Crystal record: Hf2TiN (Cmmm)

Hf2TiN was derived from Hf2ZrN (Cmmm; itself a constructed crystal) by replacing Zr by Ti.

How was it computed?
We optimised the atoms and lattice with plane-wave r2SCAN in our DFT code, keeping the symmetry. For comparison we relaxed it with the hybrid HSE06 (our DFT code).

Computing times, on virtual CPUs of a shared AMD EPYC server
Method | k-points | One run
r2SCAN (our DFT code) | 8×8×11 | 41 s on 1 CPU
r2SCAN+SOC (our DFT code) | 8×8×11 | 93 s on 1 CPU
OFR2 (VASP) | 8×8×11 | not given
HISS (our DFT code) | 7×7×9 | 37 s on 4 CPUs
HSE06 (our DFT code) | 7×7×9 | 34 s on 4 CPUs
PBEsol+DMFT (w2dynamics) | 12×10×10 | not given
One run is the wall time to compute the 4-atom cell from scratch, at fixed geometry with those k-points, plus any analysis of its bands, orbitals and charges, which differs between methods. DMFT's k-points and times are for primitive cells, which can have fewer atoms, and one run covers its bands and all the iterations of its loop.

A machine-learned potential finds that this structure, once disturbed, distorts and gains at least 84 meV per atom. The plasma energy is the unscreened one, from the bands' slopes on the Fermi surface, which was sampled on a fine grid of its own, and not on the k-mesh. It is not the plasmon's energy, which is shifted by transitions between bands. Among metals that have been measured, Drude fits to optical data mostly come within 10% of such values for simple and noble metals. They are up to about 40% lower for transition metals and their compounds, and lower still for strongly correlated ones. The mean over directions is a root mean square. Spin-orbit coupling can matter with Hf: in tests on metals with 5d elements, it lowered the plasma energy by 5% typically and 17% at most. The product ρλ of resistivity and mean free path follows from the Fermi surface alone, which was sampled on a fine grid of its own, and not on the k-mesh. It assumes one mean free path λ for all electrons, and gives neither ρ nor λ by itself. The smaller it is, the less resistivity a thin film's or wire's surfaces add. As a guide to real films it is rough: among metals that have been measured, fits to resistivity against thickness match it for some, and are larger for most, at times tenfold. The mean over directions is a harmonic one. Spin-orbit coupling can matter with Hf: in tests on W and Pt, it raised ρλ by 10 to 25%. HSE06 tends to make a metal's bands too wide and its moments too large, so a GGA is often nearer to measurement.

Where are the atoms?
data_Hf2TiN
_symmetry_space_group_name_H-M 'Cmmm'
_symmetry_Int_Tables_number 65
_cell_length_a 4.572
_cell_length_b 9.165
_cell_length_c 3.128
_cell_angle_alpha 90
_cell_angle_beta 90
_cell_angle_gamma 90
loop_
_atom_site_label
_atom_site_fract_x
_atom_site_fract_y
_atom_site_fract_z
N1 0 0 0.5
Ti1 0 0.5 0.5
Hf1 0 0.1597 0

What does the calculation predict?
Method | Formation energy (eV/atom) | Volume per atom (Å³) | Drude plasma energy (mean over directions), in eV | Resistivity times mean free path, ρλ (mean over directions), in 10⁻¹⁶ Ω m²
r2SCAN | −0.903 | 16.38 | 3.56 | 15.1
HSE06 | −0.834 | 16.42 | n/a | n/a

It has no band gap in r2SCAN, and the states at the Fermi level are mainly Ti d and Hf d. It has none in HISS or HSE06 either. Dynamical mean-field theory (PBEsol+DMFT in w2dynamics; U = 4.6 eV and J = 0.57 eV on Ti d; a static U of 6 eV on N p) describes the paramagnet at 600 K. Such results depend on U and J, and some true Mott insulators stay metals. The paramagnet is a Fermi liquid. It has a mass enhancement of 1.1 and no large unscreened d moment.

What is known of its stability?
At 0 K, PBEsol in our DFT code finds it unstable against strain, though HSE06 finds no imaginary vibration at the zone centre.